Relaxed structures from a DFT study of Ir(C2H4)Cp adsorbed on Al/Ir-terminated IrAl(110)

They can include metastable forms and reference structures, such as a clean host or a free molecule. Learned potentials proposed many of the starting structures, and made any amorphous part.

A slab (Al32C7H9Ir33), relaxed in rev-vdW-DF2 with the first 32 atoms held:
81
Lattice="10.4141 0 0 -3.4714 9.8185 0 0 0 25" pbc="T T F"
Ir 0.868 1.227 6
Al 3.471 1.227 6
Ir 6.075 1.227 6
Al 8.678 1.227 6
Al 0 3.682 6
Ir 2.603 3.682 6
Al 5.207 3.682 6
Ir 7.81 3.682 6
Ir -0.868 6.136 6
Al 1.736 6.136 6
Ir 4.339 6.136 6
Al 6.943 6.136 6
Al -1.736 8.591 6
Ir 0.868 8.591 6
Al 3.471 8.591 6
Ir 6.075 8.591 6
Al 0 0 8.126
Ir 2.603 0 8.126
Al 5.207 0 8.126
Ir 7.81 0 8.126
Ir -0.868 2.455 8.126
Al 1.736 2.455 8.126
Ir 4.339 2.455 8.126
Al 6.943 2.455 8.126
Al -1.736 4.909 8.126
Ir 0.868 4.909 8.126
Al 3.471 4.909 8.126
Ir 6.075 4.909 8.126
Ir -2.603 7.364 8.126
Al 0 7.364 8.126
Ir 2.603 7.364 8.126
Al 5.207 7.364 8.126
Ir 0.882 1.219 10.197
Ir 6.039 1.254 10.219
Ir 2.631 3.643 10.227
Al -0.006 3.669 10.23
Ir 7.782 3.708 10.22
Ir -0.874 6.14 10.188
Ir 4.363 6.121 10.229
Al -1.723 8.597 10.245
Ir 0.882 8.584 10.197
Ir 6.088 8.586 10.196
Al 3.474 1.217 10.319
Al 8.692 1.224 10.268
Al 5.208 3.701 10.322
Al 1.737 6.138 10.298
Al 6.943 6.146 10.321
Al 3.48 8.59 10.264
Ir 0.783 4.844 12.25
Ir 7.816 0.002 12.26
Ir -0.856 2.49 12.265
Ir -2.528 7.429 12.285
Ir 2.647 7.399 12.305
Ir -0.882 9.771 12.295
Al 7.02 2.418 12.363
Al 3.29 4.823 12.422
Ir 6.019 4.919 12.436
Al 1.718 9.788 12.421
Al -0.006 0.05 12.543
Al 1.72 2.396 12.505
Ir 4.389 2.504 12.471
Al 8.64 4.944 12.466
Al 0.048 7.331 12.477
Al 5.327 7.448 12.492
C 5.619 2.651 14.312
Ir 4.16 6.127 14.251
C 6.36 3.975 14.445
H 6.115 1.732 14.653
C 4.235 2.903 14.672
H 7.412 3.888 14.747
H 2 7.771 14.972
H 3.62 2.109 15.1
C 4.197 4.238 15.347
C 5.512 4.816 15.329
C 2.447 6.878 15.411
H 1.742 6.062 15.596
H 5.963 5.409 16.129
H 3.476 4.364 16.158
C 3.641 6.983 16.157
H 4.158 7.947 16.21
H 3.845 6.307 16.992

A slab (Al32C7H9Ir33), relaxed in rev-vdW-DF2 with the first 32 atoms held:
81
Lattice="10.4141 0 0 -3.4714 9.8185 0 0 0 25" pbc="T T F"
Ir 0.868 1.227 6
Al 3.471 1.227 6
Ir 6.075 1.227 6
Al 8.678 1.227 6
Al 0 3.682 6
Ir 2.603 3.682 6
Al 5.207 3.682 6
Ir 7.81 3.682 6
Ir -0.868 6.136 6
Al 1.736 6.136 6
Ir 4.339 6.136 6
Al 6.943 6.136 6
Al -1.736 8.591 6
Ir 0.868 8.591 6
Al 3.471 8.591 6
Ir 6.075 8.591 6
Al 0 0 8.126
Ir 2.603 0 8.126
Al 5.207 0 8.126
Ir 7.81 0 8.126
Ir -0.868 2.455 8.126
Al 1.736 2.455 8.126
Ir 4.339 2.455 8.126
Al 6.943 2.455 8.126
Al -1.736 4.909 8.126
Ir 0.868 4.909 8.126
Al 3.471 4.909 8.126
Ir 6.075 4.909 8.126
Ir -2.603 7.364 8.126
Al 0 7.364 8.126
Ir 2.603 7.364 8.126
Al 5.207 7.364 8.126
Ir 0.865 1.231 10.195
Ir 6.074 1.226 10.203
Al 0.013 3.691 10.247
Ir 2.622 3.664 10.211
Ir 7.795 3.684 10.216
Ir -0.865 6.144 10.188
Ir 4.378 6.117 10.209
Al -1.745 8.597 10.249
Ir 0.872 8.589 10.198
Ir 6.058 8.601 10.215
Al 3.472 1.228 10.294
Al 8.671 1.216 10.291
Al 5.2 3.676 10.326
Al 1.751 6.122 10.255
Al 6.944 6.146 10.292
Al 3.48 8.588 10.291
Ir -0.82 2.486 12.244
Ir 7.801 0.001 12.335
Ir 4.324 2.427 12.34
Ir 0.874 4.903 12.27
Ir 2.598 7.316 12.259
Ir -2.586 7.409 12.271
Ir -0.914 9.791 12.265
Ir 6.069 4.924 12.387
Al -1.71 4.971 12.404
Al 10.385 0.017 12.521
Al 1.752 2.447 12.53
Al 6.952 2.46 12.472
Al 3.464 4.881 12.49
Al 0 7.339 12.487
Al 5.208 7.373 12.496
Al 1.682 9.743 12.451
H 8.227 3.005 14.217
Ir 6.032 1.202 14.418
C 6.543 4.383 14.437
C 7.203 3.034 14.693
H 5.549 4.398 14.91
H 7.146 5.188 14.893
H 0.579 8.751 14.952
C 1.258 9.447 15.435
H 3.198 8.316 15.484
C 2.638 9.209 15.749
H 3.397 1.397 15.844
H 7.466 2.92 15.757
C 4.372 0.926 15.938
C 6.61 0.53 16.453
C 5.521 1.478 16.57
H 7.614 0.646 16.851
H 5.569 2.453 17.049

A slab (Al32C7H9Ir33), relaxed in rev-vdW-DF2 with the first 32 atoms held:
81
Lattice="10.4141 0 0 -3.4714 9.8185 0 0 0 25" pbc="T T F"
Ir 0.868 1.227 6
Al 3.471 1.227 6
Ir 6.075 1.227 6
Al 8.678 1.227 6
Al 0 3.682 6
Ir 2.603 3.682 6
Al 5.207 3.682 6
Ir 7.81 3.682 6
Ir -0.868 6.136 6
Al 1.736 6.136 6
Ir 4.339 6.136 6
Al 6.943 6.136 6
Al -1.736 8.591 6
Ir 0.868 8.591 6
Al 3.471 8.591 6
Ir 6.075 8.591 6
Al 0 0 8.126
Ir 2.603 0 8.126
Al 5.207 0 8.126
Ir 7.81 0 8.126
Ir -0.868 2.455 8.126
Al 1.736 2.455 8.126
Ir 4.339 2.455 8.126
Al 6.943 2.455 8.126
Al -1.736 4.909 8.126
Ir 0.868 4.909 8.126
Al 3.471 4.909 8.126
Ir 6.075 4.909 8.126
Ir -2.603 7.364 8.126
Al 0 7.364 8.126
Ir 2.603 7.364 8.126
Al 5.207 7.364 8.126
Ir 0.879 1.22 10.2
Ir 6.044 1.241 10.202
Al -0.005 3.674 10.233
Ir 2.62 3.652 10.206
Ir 7.778 3.708 10.221
Ir -0.873 6.14 10.193
Ir 4.369 6.122 10.228
Al -1.724 8.596 10.249
Ir 0.889 8.58 10.209
Ir 6.081 8.591 10.206
Al 3.466 1.208 10.298
Al 8.689 1.233 10.264
Al 5.199 3.689 10.312
Al 1.741 6.139 10.302
Al 6.94 6.147 10.322
Al 3.481 8.589 10.271
Ir 7.817 0.03 12.26
Ir -0.843 2.494 12.266
Ir 0.788 4.847 12.257
Ir -2.535 7.424 12.284
Ir 2.655 7.39 12.315
Ir -0.873 9.783 12.293
Al 7.012 2.431 12.382
Ir 4.379 2.487 12.419
Al 3.303 4.84 12.399
Ir 6.001 4.871 12.436
Al 5.2 -0.001 12.473
Al 0.002 0.054 12.532
Al 1.748 2.407 12.529
Al 8.644 4.943 12.464
Al 0.055 7.34 12.483
Al 5.31 7.46 12.518
Ir 4.215 6.066 14.304
C 6.167 3.876 14.393
C 4.885 3.057 14.483
H 7.097 3.305 14.589
H 4.998 2.078 14.982
H 1.663 6.972 15.001
H 3.541 8.607 15.19
C 3.993 3.939 15.286
C 5.991 5.047 15.283
H 2.98 3.641 15.566
H 6.819 5.695 15.569
C 2.542 6.723 15.596
C 3.594 7.649 15.708
C 4.764 4.908 16.01
H 2.371 5.974 16.373
H 4.28 7.619 16.559
H 4.506 5.381 16.958
